Relaxed structures: F-43m NiMnSb(111) on Im-3m Fe(111)

1 cell of NiMnSb(111) on 1 of Fe(111), with [10-1] along [10-1]; the film is strained by −2.7% and −2.7% in the plane and +2.9% along its normal. The learned potential PET-MAD placed the film on the substrate, for up to three pairs of terminations. DFT then relaxed up to 6 Å on each side of the interface, with the rest of the substrate held and the rest of the film rigid, and the same atoms of each slab alone.

The interface (14 Fe, 4 Mn, 4 Ni and 4 Sb atoms), relaxed in r2SCAN+rVV10:
26
Lattice="4.0375 0 0 -2.0188 3.4966 0 0 0 38.4" pbc="T T F"
Fe 0 2.331 7.259
Fe 0 0 8.083
Fe 2.019 1.165 8.907
Fe 0 2.331 9.731
Fe 0 0 10.555
Fe 2.019 1.165 11.38
Fe 0 2.331 12.204
Fe 0 0 13.028
Fe 2.019 1.166 13.841
Fe 0 2.331 14.689
Fe 0 0 15.499
Fe 2.019 1.166 16.329
Fe 0 2.332 17.171
Fe -0.002 0.002 17.916
Mn 2.017 1.168 18.917
Ni -0.002 2.333 19.694
Sb -0.002 0.003 20.698
Mn -0.004 2.335 22.356
Ni 4.035 0.004 23.252
Sb 2.018 1.168 24.134
Mn -0.001 0.003 25.877
Ni 2.018 1.168 26.749
Sb -0.001 2.334 27.621
Mn 2.018 1.168 29.364
Ni -0.001 2.334 30.235
Sb -0.001 0.003 31.107

The strained slab of F-43m NiMnSb(111) alone (4 Mn, 4 Ni and 4 Sb atoms), relaxed in r2SCAN+rVV10:
12
Lattice="4.0375 0 0 -2.0188 3.4966 0 0 0 25.6" pbc="T T F"
Mn 2.018 1.168 6.73
Ni 0 2.334 7.59
Sb 0 0.002 8.463
Mn -0.007 2.337 10.147
Ni 4.033 0.005 11.044
Sb 2.016 1.169 11.928
Mn 4.035 0.004 13.672
Ni 2.016 1.169 14.543
Sb -0.003 2.335 15.415
Mn 2.016 1.169 17.158
Ni -0.003 2.335 18.03
Sb 4.035 0.004 18.901
